Relaxed point defects in AuO2Ca2Cl (R-3m)

Each is one defect in a periodic cell, named by the atoms that it adds and removes. Nearby atoms may have rearranged, and its site needn't be the most stable one. Unless it was free, the lattice is the bulk crystal's, which may come from another functional.

O in place of one Ca atom (Au8Ca15Cl8O17, charge -3, atomic moments summing to 0.8 μB), loosely relaxed in r2SCAN:
48
Lattice="-9.3951 3.2546 0 -1.879 -9.7637 0 3.758 -2.1697 9.2598" pbc="T T T"
Au -0.169 -0.164 0.03
Au -9.08 -3.286 0.096
Ca -5.627 -5.516 1.51
O -5.615 -3.228 1.806
O -7.616 -6.583 1.909
O -3.681 -6.64 1.884
O -7.562 -0.08 1.942
O -1.888 -3.297 2.01
O -3.819 -0.07 2.017
O -1.921 -9.795 2.05
O -9.427 -3.313 2.088
Ca -5.7 1.043 2.546
Ca -3.818 -8.734 2.604
Ca -7.509 -2.255 2.563
Ca -3.782 -2.236 2.611
Ca -0.003 -2.211 2.599
Ca -9.413 -5.48 2.717
Ca -1.912 -5.472 2.675
Cl -5.724 -7.672 4.438
Cl -3.856 -4.399 4.486
Cl -7.502 -4.329 4.495
Cl -0.023 -4.325 4.501
Cl -5.783 -1.184 4.514
Cl -7.521 2.089 4.547
Cl -1.996 -1.066 4.56
Cl -1.877 -7.643 4.678
Ca -2.067 -3.143 6.425
Ca -4.064 -0.243 6.475
Ca 1.595 -3.202 6.578
Ca -5.955 -3.549 6.764
Ca -6.728 -6.91 6.946
Ca 0.015 -6.744 6.882
Ca -3.289 -6.772 6.979
O -1.642 -5.161 7.027
O 1.769 -5.336 7.235
O -4.043 -2.336 7.176
O -4.809 -8.381 7.293
O -0.252 -2.289 7.279
O -5.861 0.846 7.272
O 1.453 -8.38 7.367
O -5.012 -5.452 7.366
O -1.648 -7.314 8.554
Au -1.676 -5.099 9.043
Au -4.444 -8.687 9.229
Au 0.841 -8.717 9.243
Au 1.828 -5.362 9.249
Au -3.91 -2.29 9.184
Au -0.206 -2.349 9.248

O in place of one Ca atom (Au8Ca15Cl8O17, charge +1, atomic moments summing to 0.9 μB), loosely relaxed in r2SCAN:
48
Lattice="-9.3951 3.2546 0 -1.879 -9.7637 0 3.758 -2.1697 9.2598" pbc="T T T"
Au -7.375 -6.739 0.041
Au -7.559 -0.036 0.006
Au -3.645 -6.487 0.054
O -3.763 0.01 1.933
O -1.862 -9.787 1.985
O -3.78 -6.566 1.998
O -7.513 -6.543 2.016
O -9.398 -3.282 2.016
O -5.647 -3.295 1.966
O -1.861 -3.317 1.975
O -7.523 -0.014 2.016
Ca -3.755 -2.198 2.49
Ca -3.726 -8.762 2.645
Ca -5.65 -5.423 2.632
Ca -7.51 -2.189 2.57
Ca -0.008 -2.182 2.614
Ca -9.407 -5.454 2.654
Ca -1.862 -5.453 2.653
Ca -5.67 1.04 2.69
Cl -2.038 -1.19 4.497
Cl -1.86 -7.561 4.631
Cl -7.5 -4.364 4.632
Cl -3.791 -4.397 4.617
Cl -5.684 -1.127 4.621
Cl -5.55 -7.675 4.661
Cl -0.003 -4.245 4.69
Cl -7.475 2.137 4.667
Ca -7.426 -6.608 6.57
Ca -0.014 -6.436 6.56
Ca -2.006 -3.224 6.561
Ca -3.775 -0.165 6.563
Ca -3.64 -6.654 6.705
Ca -5.719 -3.348 6.721
Ca 1.859 -3.145 6.719
O -2.267 -9.894 6.866
O -5.54 -5.579 7.238
O -1.881 -5.376 7.203
O 1.835 -5.327 7.21
O -3.85 -2.251 7.249
O -0.453 -1.526 7.249
O -5.572 1.012 7.218
O -3.506 -9.143 7.283
O 0.393 -8.487 7.443
Au -1.895 -5.426 9.217
Au 1.868 -5.406 9.225
Au -0.187 -1.843 9.239
Au -5.595 1.032 9.237
Au -5.58 -5.525 9.258

O in place of one Au atom (Au7Ca16Cl8O17, charge +1), loosely relaxed in r2SCAN:
48
Lattice="-9.3951 3.2546 0 -1.879 -9.7637 0 3.758 -2.1697 9.2598" pbc="T T T"
Au -7.403 -6.535 0.009
Au -9.333 -3.19 0.015
Au -7.436 -0.075 0.006
O -2.178 -9.131 0.056
O -1.771 -9.871 1.24
O -7.464 -6.54 2.021
O -3.792 -6.532 2.001
O -9.361 -3.255 2.024
O -5.638 -3.267 2.022
O -1.888 -3.309 1.986
O -7.47 -0.046 2.02
O -3.797 -0.013 1.995
Ca -3.759 -8.727 2.334
Ca -9.344 -5.437 2.419
Ca 0.01 -2.233 2.38
Ca -1.887 -5.468 2.594
Ca -3.753 -2.191 2.582
Ca -5.626 -5.422 2.665
Ca -7.491 -2.192 2.681
Ca -5.631 1.074 2.685
Cl -1.778 -1.056 4.428
Cl -1.893 -7.701 4.461
Cl -7.518 -4.385 4.642
Cl -3.754 -4.35 4.625
Cl 0.005 -4.331 4.609
Cl -7.529 2.168 4.593
Cl -5.732 -7.651 4.809
Cl -5.62 -0.976 4.812
Ca -1.882 -9.777 6.554
Ca -0.018 -6.521 6.582
Ca -1.875 -3.279 6.585
Ca -3.749 -6.514 6.661
Ca -5.623 -3.242 6.657
Ca -7.51 -6.487 6.865
Ca 1.843 -3.268 6.86
Ca -3.75 0.014 6.955
O -0.032 -8.677 7.226
O 1.852 -5.456 7.23
O -1.868 -5.433 7.233
O -0.038 -2.159 7.226
O -3.711 -8.688 7.254
O -5.616 -5.403 7.265
O -3.716 -2.184 7.252
O -5.669 1.046 8.005
Au -0.092 -8.609 9.243
Au 1.837 -5.512 9.237
Au -0.106 -2.165 9.239
Au -1.875 -5.434 9.257

O in place of one Au atom (Au7Ca16Cl8O17, charge -1), loosely relaxed in r2SCAN:
48
Lattice="-9.3951 3.2546 0 -1.879 -9.7637 0 3.758 -2.1697 9.2598" pbc="T T T"
O -1.98 -9.819 1.334
O -7.463 -6.569 1.936
O -9.413 -3.19 1.932
O -3.749 -6.482 1.956
Ca -9.415 -5.445 2.025
O -5.672 -3.271 2
O -1.914 -3.263 1.973
O -7.503 -0.005 1.99
O -3.798 -0.014 1.979
Ca -3.751 -8.689 2.422
Ca -0.013 -2.137 2.442
Ca -5.638 -5.441 2.59
Ca -1.886 -5.41 2.61
Ca -7.534 -2.167 2.611
Ca -3.787 -2.178 2.561
Ca -5.64 1.069 2.648
O -1.801 -9.702 2.845
Cl -5.574 -7.6 4.568
Cl -7.561 -4.372 4.55
Cl -3.776 -4.335 4.591
Cl 0.002 -4.305 4.594
Cl -2.017 -1.152 4.63
Cl -5.648 -1.127 4.594
Cl -1.901 -7.429 4.666
Cl -7.417 2.061 4.673
Ca -1.849 -9.767 6.453
Ca -3.739 -6.512 6.648
Ca -0.002 -6.507 6.602
Ca -5.664 -3.255 6.563
Ca -1.869 -3.232 6.629
Ca -7.513 -6.604 6.677
Ca -3.787 0.009 6.714
Ca 1.967 -3.192 6.772
O -3.69 -8.699 7.175
O -0.018 -8.682 7.188
O -5.628 -5.406 7.173
O -1.866 -5.399 7.233
O 1.876 -5.439 7.208
O -3.785 -2.221 7.227
O -0.011 -2.119 7.214
O -5.578 1.076 7.214
Au -3.646 -8.747 9.178
Au -0.017 -8.647 9.197
Au 1.852 -5.473 9.218
Au -1.886 -5.414 9.244
Au -5.635 -5.325 9.176
Au -3.761 -2.228 9.235
Au -0.06 -2.141 9.222

O in place of one Au atom (Au7Ca16Cl8O17, charge -3), loosely relaxed in r2SCAN:
48
Lattice="-9.3951 3.2546 0 -1.879 -9.7637 0 3.758 -2.1697 9.2598" pbc="T T T"
Au -7.114 -6.233 0.031
Au -5.609 -3.2 0.016
Au -7.629 -0.52 0.041
O -7.621 2.169 0.751
Ca -9.61 -5.651 1.93
O -3.958 0.111 1.927
O -3.721 -6.409 1.976
O -7.323 -6.293 2.046
O -9.468 -3.321 1.957
O -5.574 -3.215 2.037
O -1.983 -3.196 1.961
Ca 0.034 -1.963 1.96
O -7.674 -0.352 2.06
Ca -5.984 1.226 2.087
O -2.241 -9.62 2.213
Ca -1.84 -5.367 2.574
Ca -3.785 -2.01 2.637
Ca -3.964 -8.569 2.693
Ca -5.534 -5.345 2.736
Ca -7.562 -2.384 2.721
Cl -7.52 2.16 4.468
Cl -0.072 -4.375 4.649
Cl -3.71 -4.277 4.646
Cl -5.707 -1.158 4.609
Cl -5.62 -7.461 4.674
Cl -1.917 -7.464 4.667
Cl -7.553 -4.381 4.698
Cl -2.064 -1.046 4.725
Ca -1.915 -9.739 6.461
Ca 1.955 -3.196 6.548
Ca -7.54 -6.609 6.633
Ca -3.769 -6.486 6.649
Ca -0.044 -6.508 6.635
Ca -5.688 -3.222 6.589
Ca -1.88 -3.194 6.628
O -0.043 -8.701 7.193
O -5.67 -5.395 7.193
O 1.827 -5.396 7.204
O 0.028 -2.117 7.166
O -3.652 -8.611 7.292
O -1.888 -5.368 7.25
O -3.803 -2.29 7.309
O -5.696 1.095 7.254
Ca -3.844 0.044 7.794
Au -0.013 -8.636 9.217
Au -5.677 -5.39 9.206
Au 1.759 -5.41 9.21
Au -0.071 -2.099 9.18

O in place of one Au atom (Au7Ca16Cl8O17, charge -2, atomic moments summing to 0.8 μB), relaxed in r2SCAN:
48
Lattice="-9.3951 3.2546 0 -1.879 -9.7637 0 3.758 -2.1697 9.2598" pbc="T T T"
Au -7.211 -6.259 0
Au -5.678 -3.184 0.01
Au -7.618 -0.355 0.114
O -7.57 1.84 0.643
O -3.915 0.082 1.937
O -7.378 -6.357 2.011
O -3.741 -6.425 1.971
Ca -9.564 -5.606 2.01
O -9.444 -3.315 1.966
O -5.62 -3.232 2.027
O -1.955 -3.21 1.968
O -2.155 -9.642 2.075
O -7.64 -0.329 2.122
Ca 0.011 -2.008 2.19
Ca -5.882 1.166 2.268
Ca -3.895 -8.606 2.638
Ca -1.854 -5.383 2.564
Ca -3.793 -2.055 2.608
Ca -5.572 -5.375 2.706
Ca -7.561 -2.376 2.776
Cl -7.546 2.19 4.464
Cl -5.647 -7.502 4.633
Cl -1.91 -7.483 4.63
Cl -0.075 -4.356 4.648
Cl -3.741 -4.266 4.627
Cl -5.673 -1.112 4.622
Cl -1.988 -1.069 4.65
Cl -7.555 -4.384 4.698
Ca -1.92 -9.722 6.482
Ca -7.548 -6.562 6.646
Ca -3.783 -6.465 6.598
Ca -0.054 -6.477 6.649
Ca -5.688 -3.204 6.59
Ca -1.898 -3.182 6.621
Ca 1.934 -3.169 6.589
O -0.06 -8.667 7.197
O -5.656 -5.367 7.206
O -1.922 -5.35 7.248
O 1.833 -5.379 7.21
O -0.005 -2.1 7.175
O -5.704 1.14 7.248
O -3.687 -8.588 7.257
O -3.81 -2.254 7.36
Ca -3.855 0.066 7.614
Au -0.035 -8.621 9.215
Au -5.633 -5.359 9.215
Au 1.797 -5.405 9.217
Au -0.076 -2.098 9.187

Cl in place of one O atom (Au8Ca16Cl9O15, charge +1), loosely relaxed in r2SCAN:
48
Lattice="-9.3951 3.2546 0 -1.879 -9.7637 0 3.758 -2.1697 9.2598" pbc="T T T"
Au -1.856 -3.269 0.023
Au -9.368 -3.249 0.028
Cl -1.879 -9.775 1.902
O -7.475 -6.455 2.017
O -3.783 -6.549 2.01
O -1.89 -3.324 2.04
O -9.343 -3.232 2.047
O -5.605 -3.244 2.006
O -7.562 -0.002 2.014
O -3.816 0.023 2.008
Ca -5.705 1.119 2.535
Ca -1.898 -5.503 2.574
Ca -5.589 -5.379 2.584
Ca -7.448 -2.155 2.571
Ca -3.744 -2.162 2.565
Ca -4.031 -8.565 2.807
Ca -9.137 -5.27 2.821
Ca -0.036 -2.479 2.829
Cl -0.043 -10.828 4.593
Cl -1.885 -7.62 4.637
Cl -5.71 -7.506 4.643
Cl -3.733 -4.339 4.634
Cl -5.628 -1.09 4.579
Cl -1.878 -1.092 4.619
Cl -0.01 -4.472 4.69
Cl -7.424 -4.269 4.692
Ca -7.507 -6.45 6.636
Ca 1.848 -3.29 6.576
Ca -3.728 -0.01 6.575
Ca -1.887 -9.77 6.706
Ca -3.768 -6.496 6.693
Ca -1.891 -3.263 6.715
Ca -5.612 -3.233 6.703
Ca 0.006 -6.513 6.775
O -5.644 1.09 6.957
O -3.773 -8.677 7.24
O -0.003 -8.698 7.246
O 0.01 -2.187 7.233
O -3.747 -2.135 7.249
O -5.636 -5.405 7.278
O -1.888 -5.43 7.25
O 1.899 -5.413 7.273
Au -5.646 1.069 8.916
Au -0.006 -2.161 9.248
Au -0.014 -8.728 9.256
Au -3.757 -8.644 9.255
Au -1.874 -5.424 9.257
Au -3.794 -2.145 9.258

Cl in place of one Ca atom (Au8Ca15Cl9O16, charge +1, atomic moments summing to 1.8 μB), loosely relaxed in r2SCAN:
48
Lattice="-9.3951 3.2546 0 -1.879 -9.7637 0 3.758 -2.1697 9.2598" pbc="T T T"
Au -3.561 -6.423 0.043
Au -3.755 -0.163 0.062
Au -7.657 -6.461 0.159
O -1.87 -9.753 2
O -3.785 -6.505 1.976
O -9.387 -3.265 1.966
O -5.632 -3.257 1.975
O -1.875 -3.225 1.981
O -7.529 0.013 1.987
O -3.785 0.034 2
O -7.576 -6.476 2.123
Ca -1.838 -5.392 2.544
Ca -7.522 -2.169 2.533
Ca -3.723 -8.697 2.614
Ca -5.668 -5.391 2.607
Ca -3.76 -2.188 2.597
Ca 0.005 -2.146 2.613
Ca -5.702 1.097 2.642
Ca -9.452 -5.389 2.711
Cl -1.89 -7.417 4.508
Cl -1.962 -1.129 4.549
Cl -5.58 -7.635 4.597
Cl -7.505 -4.322 4.63
Cl -3.804 -4.342 4.583
Cl 0.014 -4.301 4.588
Cl -5.651 -1.126 4.59
Cl 0.003 -10.852 4.681
Ca -3.698 -6.479 6.544
Ca -1.946 -3.239 6.541
Ca -3.775 -0.116 6.533
Ca -7.43 -6.605 6.564
Ca -0.026 -6.425 6.576
Ca 1.977 -3.255 6.582
Ca -5.683 -3.32 6.703
Cl -2.266 -9.355 7.057
O -5.581 -5.517 7.201
O -1.901 -5.379 7.208
O 1.868 -5.4 7.225
O -3.8 -2.209 7.219
O -5.538 1.029 7.229
O -3.823 -8.688 7.373
O 0.423 -8.473 7.416
O 0.011 -2.593 7.441
Au -7.453 -8.696 9.247
Au -5.581 -5.493 9.217
Au -1.887 -5.422 9.222
Au 1.884 -5.399 9.234
Au -3.771 -2.167 9.236

Cl in place of one Ca atom (Au8Ca15Cl9O16, charge -1), loosely relaxed in r2SCAN:
48
Lattice="-9.3951 3.2546 0 -1.879 -9.7637 0 3.758 -2.1697 9.2598" pbc="T T T"
Au -3.565 -6.409 0.064
Au -7.667 -6.343 0.114
Au -3.7 -0.182 0.073
O -1.871 -9.775 2.008
O -9.382 -3.292 1.996
O -5.662 -3.285 1.97
O -1.861 -3.297 1.961
O -7.527 -0.011 1.977
O -3.785 -6.553 2.075
O -7.569 -6.488 2.103
O -3.781 -0.036 2.054
Ca -3.761 -2.229 2.529
Ca -3.756 -8.715 2.605
Ca -1.878 -5.467 2.556
Ca -5.644 -5.445 2.57
Ca -7.522 -2.185 2.553
Ca -0.01 -2.177 2.589
Ca -5.665 1.079 2.598
Ca -9.44 -5.426 2.707
Cl -2.009 -1.198 4.438
Cl -5.602 -7.638 4.61
Cl -1.858 -7.561 4.616
Cl -7.481 -4.323 4.603
Cl -3.791 -4.345 4.591
Cl -0.002 -4.311 4.586
Cl -5.656 -1.121 4.592
Cl -7.48 2.141 4.615
Ca -7.468 -6.546 6.629
Ca -3.666 -6.496 6.569
Ca 0.001 -6.462 6.62
Ca -1.913 -3.175 6.58
Ca 1.949 -3.179 6.585
Ca -3.703 -0.071 6.593
Ca -5.725 -3.312 6.699
O -5.543 -5.494 7.211
O -1.873 -5.325 7.2
O 1.872 -5.314 7.188
O -3.84 -2.223 7.207
O -5.54 1.034 7.232
O 0.041 -2.256 7.311
Cl -0.806 -0.447 7.266
O -3.846 -8.576 7.355
O 0.46 -8.419 7.376
Au -5.569 -5.487 9.234
Au -1.89 -5.391 9.214
Au 1.89 -5.379 9.206
Au -3.805 -2.203 9.224
Au -5.588 1.056 9.25

Cl in place of one Ca atom (Au8Ca15Cl9O16, charge -3), relaxed in r2SCAN:
48
Lattice="-9.3951 3.2546 0 -1.879 -9.7637 0 3.758 -2.1697 9.2598" pbc="T T T"
Au -8.129 -6.382 0.04
Au -8.939 -3.244 0.015
Au -3.967 -0.177 0.046
Au -0.184 -0.154 0.015
O -3.741 -6.497 1.86
O -1.918 -9.769 2.03
O -7.537 -6.495 1.972
O -9.339 -3.246 2.006
O -5.618 -3.221 1.962
O -1.869 -3.174 1.974
O -7.582 0.018 2.006
O -3.802 0.041 2.063
Ca -5.624 -5.421 2.413
Ca -3.784 -8.642 2.515
Ca -1.849 -5.376 2.501
Ca -9.414 -5.421 2.623
Ca -7.494 -2.159 2.588
Ca -3.756 -2.137 2.6
Ca -5.697 1.117 2.552
Ca -0.023 -2.134 2.698
Cl -1.859 -7.49 4.382
Cl -5.633 -7.543 4.48
Cl -3.798 -4.383 4.451
Cl -0.075 -4.352 4.54
Cl -7.458 -4.312 4.479
Cl -5.753 -1.092 4.529
Cl -9.361 -7.573 4.558
Cl -2.006 -1.084 4.642
Ca -3.411 -6.913 6.642
Ca -2.164 -3.415 6.607
Ca 1.562 -3.122 6.562
Ca -4.046 -0.258 6.563
Ca 0.062 -6.749 6.659
Ca -5.986 -3.506 6.874
Ca -6.766 -6.851 7.057
O -1.741 -5.519 7.192
O 1.721 -5.259 7.182
O -4.046 -2.345 7.249
O -4.943 -5.432 7.265
O -5.878 0.871 7.26
Cl -1.647 -8.879 7.442
O -4.93 -8.319 7.401
O 1.577 -8.198 7.417
O -0.358 -2.539 7.356
Au 0.801 -8.485 9.246
Au -1.793 -5.433 9.199
Au 1.795 -5.25 9.203
Au -3.925 -2.237 9.253

Cl in place of one Ca atom (Au8Ca15Cl9O16, charge -2, atomic moments summing to 0.9 μB), relaxed in r2SCAN:
48
Lattice="-9.3951 3.2546 0 -1.879 -9.7637 0 3.758 -2.1697 9.2598" pbc="T T T"
Au -8.222 -6.333 0.014
Au -9.073 -3.292 0.039
Au -3.93 -0.158 0.027
Au -0.152 -0.148 0.013
O -3.667 -6.511 1.822
O -7.582 -6.51 1.928
O -5.621 -3.237 1.948
O -1.913 -9.784 2.029
O -9.38 -3.273 2.039
O -1.881 -3.218 1.996
O -7.59 -0.011 1.995
O -3.8 0.014 2.031
Ca -5.623 -5.458 2.302
Ca -3.777 -8.658 2.51
Ca -5.706 1.098 2.536
Ca -1.859 -5.398 2.61
Ca -7.502 -2.187 2.581
Ca -3.765 -2.163 2.619
Ca -9.423 -5.444 2.679
Ca -0.025 -2.155 2.69
Cl -5.623 -7.547 4.406
Cl -1.865 -7.564 4.484
Cl -3.828 -4.412 4.483
Cl -7.451 -4.337 4.458
Cl -5.757 -1.11 4.531
Cl -9.352 -7.596 4.572
Cl -0.053 -4.36 4.56
Cl -1.997 -1.09 4.635
Ca -4.034 -0.262 6.549
Ca 0.057 -6.692 6.646
Ca -2.126 -3.338 6.557
Ca 1.616 -3.147 6.553
Ca -3.415 -6.831 6.693
Ca -5.971 -3.496 6.808
Ca -6.801 -6.852 6.909
O -1.732 -5.422 7.185
O 1.737 -5.27 7.213
O -4.031 -2.353 7.241
O -4.93 -8.292 7.348
O 1.558 -8.199 7.348
O -5.019 -5.439 7.308
O -0.298 -2.462 7.346
O -5.854 0.874 7.264
Cl -1.625 -8.722 7.787
Au 0.918 -8.466 9.219
Au -1.805 -5.353 9.19
Au 1.784 -5.31 9.23
Au -3.935 -2.267 9.243

Cl in place of one Au atom (Au7Ca16Cl9O16, charge -2), loosely relaxed in r2SCAN:
48
Lattice="-9.3951 3.2546 0 -1.879 -9.7637 0 3.758 -2.1697 9.2598" pbc="T T T"
Au -7.189 -6.635 0.027
Au -3.777 -6.5 0.004
Au -7.548 -0.032 0.044
Au -3.832 -0.003 0.009
O -7.468 -6.591 2.046
O -3.78 -6.497 2.02
O -5.655 -3.315 2.001
O -1.934 -3.274 2.003
O -9.415 -3.207 2.01
O -3.837 -0.014 2.027
O -7.539 -0.009 2.057
O -2.033 -9.788 2.323
Ca -9.513 -5.506 2.396
Ca -3.809 -8.696 2.64
Ca -1.899 -5.434 2.593
Ca -7.53 -2.197 2.591
Ca -3.796 -2.18 2.58
Ca -0.059 -2.123 2.607
Ca -5.663 -5.468 2.661
Ca -5.676 1.059 2.736
Cl -5.688 -1.248 4.53
Cl -7.578 -4.389 4.612
Cl -0.07 -4.353 4.618
Cl -3.764 -4.349 4.632
Cl 1.791 -1.057 4.567
Cl -5.555 -7.556 4.674
Cl -1.897 -7.533 4.652
Cl -2.036 -1.129 4.704
Ca 1.798 -3.296 6.541
Ca -1.843 -9.813 6.567
Ca -0.034 -6.571 6.636
Ca -5.681 -3.208 6.61
Ca -3.781 -6.541 6.747
Ca -1.937 -3.245 6.684
O -5.779 0.953 6.691
Ca -7.482 -6.667 6.856
Ca -3.831 0.074 6.92
O 0.004 -8.725 7.245
O 1.807 -5.464 7.229
O -1.886 -5.429 7.236
O -5.604 -5.313 7.225
O -3.611 -8.718 7.258
O -3.808 -2.177 7.287
O -0.059 -2.183 7.252
Cl -6.304 -7.991 9.01
Au 1.815 -5.46 9.244
Au -1.883 -5.461 9.25
Au -5.581 -5.128 9.251

Cl in place of one Au atom (Au7Ca16Cl9O16, charge -1, atomic moments summing to 0.9 μB), relaxed in r2SCAN:
48
Lattice="-9.3951 3.2546 0 -1.879 -9.7637 0 3.758 -2.1697 9.2598" pbc="T T T"
Au -7.433 -6.532 0.024
Au -1.899 -3.298 0.008
Au -9.361 -3.191 0.004
Au -7.506 -0.059 0.042
Au -3.83 0.009 0.017
O -7.496 -6.557 2.035
O -3.738 -6.465 1.997
O -5.639 -3.287 2.009
O -1.896 -3.262 2.022
O -9.393 -3.24 2.018
O -3.812 -0.004 2.03
O -7.493 -0.006 2.052
O -1.93 -9.763 2.354
Ca -3.776 -8.666 2.549
Ca -9.436 -5.462 2.501
Ca -5.636 -5.449 2.609
Ca -1.866 -5.42 2.615
Ca -7.506 -2.183 2.596
Ca -3.773 -2.172 2.591
Ca -0.004 -2.148 2.581
Ca -5.646 1.078 2.737
Cl -0.066 -10.822 4.612
Cl -5.511 -7.542 4.585
Cl -7.535 -4.376 4.628
Cl -3.747 -4.335 4.635
Cl 0.001 -4.324 4.646
Cl -5.658 -1.231 4.578
Cl -1.867 -7.518 4.659
Cl -1.983 -1.1 4.697
Ca -1.877 -9.758 6.604
Ca -0.003 -6.511 6.65
Ca -5.648 -3.267 6.648
O -5.634 1.043 6.577
Ca -7.515 -6.543 6.743
Ca -3.742 -6.507 6.666
Ca 1.858 -3.257 6.695
Ca -1.888 -3.244 6.679
Ca -3.747 -0.007 6.811
O -0.021 -8.672 7.234
O -5.613 -5.421 7.248
O -1.867 -5.412 7.243
O -3.71 -8.661 7.268
O 1.877 -5.449 7.253
O -3.782 -2.216 7.287
O -0.027 -2.139 7.261
Cl -7.407 -8.581 9.039
Au -0.016 -8.616 9.246
Au -1.869 -5.437 9.257

Ca in place of one O atom (Au8Ca17Cl8O15, charge +2), loosely relaxed in r2SCAN:
48
Lattice="-9.3951 3.2546 0 -1.879 -9.7637 0 3.758 -2.1697 9.2598" pbc="T T T"
Au -5.63 -3.252 0.007
Au -7.433 -0.106 0.035
Au -3.812 -6.488 0.053
Au -1.871 -3.296 0.074
Au -9.337 -3.2 0.072
Au -1.857 -8.481 0.814
O -7.553 -6.458 2.011
O -5.617 -3.234 2.012
O -7.57 0.023 2.041
O -3.775 0.016 2
O -3.858 -6.45 2.07
O -1.835 -3.3 2.08
O -9.322 -3.175 2.096
Ca -5.657 1.125 2.538
Ca -1.909 -5.498 2.644
Ca -5.683 -5.36 2.647
Ca -7.443 -2.154 2.644
Ca -3.745 -2.169 2.564
Ca -3.938 -8.57 2.738
Ca -9.246 -5.289 2.811
Ca -0.016 -2.418 2.946
Cl -0.046 -10.801 4.586
Cl -5.718 -7.511 4.633
Cl -5.626 -1.112 4.552
Cl -1.82 -1.063 4.562
Cl -1.904 -7.646 4.653
Cl -0.033 -4.478 4.709
Cl -7.479 -4.312 4.732
Cl -3.732 -4.31 4.677
Ca -3.716 -0.002 6.345
Ca 1.844 -3.259 6.436
Ca -3.763 -6.508 6.706
Ca -5.614 -3.272 6.674
Ca -1.886 -3.271 6.741
Ca -1.904 -9.752 6.775
Ca -7.497 -6.623 6.816
Ca 0.043 -6.529 6.794
O -3.847 -8.699 7.24
O 0.031 -2.194 7.225
O -5.623 0.887 7.164
O 0.02 -8.72 7.303
O -5.64 -5.424 7.319
O -1.865 -5.446 7.26
O 1.946 -5.35 7.33
O -3.766 -2.091 7.291
Ca -5.507 -0.12 8.998
Au 0.031 -2.186 9.243
Au -3.87 -8.674 9.256

Ca in place of one O atom (Au8Ca17Cl8O15, charge +4), relaxed in r2SCAN:
48
Lattice="-9.3951 3.2546 0 -1.879 -9.7637 0 3.758 -2.1697 9.2598" pbc="T T T"
Au -3.714 -6.579 0.012
Au -7.629 -6.458 0.016
Au -1.963 -3.419 0.003
Au -5.699 -3.198 0.019
Au -9.355 -3.082 0.027
Ca -9.385 1.638 0.524
O -3.747 -6.45 2.016
O -7.563 -6.411 2.028
O -9.329 -3.069 2.023
O -5.616 -3.117 2.024
O -1.616 -3.007 1.984
O -3.818 0.081 1.992
O -7.793 0.245 1.955
Ca -5.63 -5.306 2.515
Ca -5.723 1.17 2.533
Ca -1.895 -5.346 2.579
Ca -3.708 -2.096 2.554
Ca -7.435 -2.02 2.621
Ca -4.022 -8.482 2.764
Ca -9.205 -5.161 2.761
Ca -0.009 -2.526 3.44
Cl -1.911 -7.697 4.515
Cl -0.007 -10.761 4.637
Cl -7.444 -4.257 4.609
Cl -3.709 -4.293 4.556
Cl -1.899 -0.98 4.598
Cl -5.766 -7.571 4.683
Cl -5.699 -0.936 4.674
Cl 0.002 -4.668 4.801
Ca -7.549 -6.343 6.477
Ca -5.629 -3.236 6.527
Ca -3.825 -6.52 6.626
Ca -1.87 -3.38 6.67
Ca -3.752 -0.065 6.654
Ca -1.941 -9.799 6.769
Ca -0.105 -6.62 6.783
Ca 1.868 -3.341 6.807
O -3.712 -2.266 7.235
O -0.009 -2.242 7.221
O -0.012 -8.794 7.265
O -3.83 -8.683 7.268
O 1.82 -5.572 7.28
O -1.97 -5.511 7.282
O -5.679 -5.358 7.28
O -5.612 0.636 7.896
Au -6.643 -7.566 8.951
Au -3.684 -2.354 9.224
Au -0.024 -2.17 9.24

Ca in place of one O atom (Au8Ca17Cl8O15, charge -2), relaxed in r2SCAN:
48
Lattice="-9.3951 3.2546 0 -1.879 -9.7637 0 3.758 -2.1697 9.2598" pbc="T T T"
Au -1.91 -3.353 0
Au -9.379 -3.07 0.028
Au -3.625 -7.583 0.112
Au -7.348 -6.552 0.117
Au -7.51 0.041 0.075
Au -3.984 0.012 0.071
Au -10.131 -5.838 0.219
O -1.896 -3.345 2.016
O -5.536 -3.228 1.993
O -9.336 -3.202 2.066
O -7.512 0.004 2.102
O -3.868 0.024 2.111
O -7.421 -6.451 2.16
O -3.816 -6.467 2.389
Ca -7.437 -2.176 2.516
Ca -1.921 -5.523 2.598
Ca -0.025 -2.262 2.634
Ca -3.704 -2.15 2.639
Ca -5.574 -5.358 2.743
Ca -5.675 1.163 2.682
Ca -3.884 -8.585 2.796
Ca -9.247 -5.321 2.806
Cl -5.598 -1.14 4.545
Cl 1.752 -1.051 4.523
Cl -1.893 -7.624 4.648
Cl -0.158 -4.41 4.556
Cl -7.411 -4.152 4.606
Cl -3.739 -4.219 4.737
Cl -1.853 -1.097 4.689
Cl -5.695 -7.592 4.851
Ca 1.758 -3.326 6.102
Ca -0.013 -6.489 6.609
Ca -1.905 -3.212 6.728
Ca -5.638 -3.128 6.702
Ca -1.656 -9.781 6.929
O 0.131 -8.555 6.928
Ca -7.509 -6.568 6.944
Ca -3.817 -6.536 6.879
Ca -3.784 0.153 6.946
O -5.92 0.85 7.001
O -1.912 -5.398 7.237
O 1.839 -5.29 7.249
O -3.584 -8.74 7.334
O -5.629 -5.236 7.25
O 0.086 -2.325 7.294
O -3.745 -2.075 7.319
Ca 2.533 -2.721 8.934
Au -1.831 -5.383 9.247
